Relaxed crystal structures

MnFeGe (P-3m1), relaxed in r2SCAN:
{"group": "P-3m1", "cell": {"a": 4.132, "c": 5.324}, "sites": [["Mn", "1a", 0, 0, 0], ["Mn", "1b", 0, 0, 0.5], ["Fe", "2d", "1/3", "2/3", 0.2014], ["Ge", "2d", "1/3", "2/3", 0.7387]]}
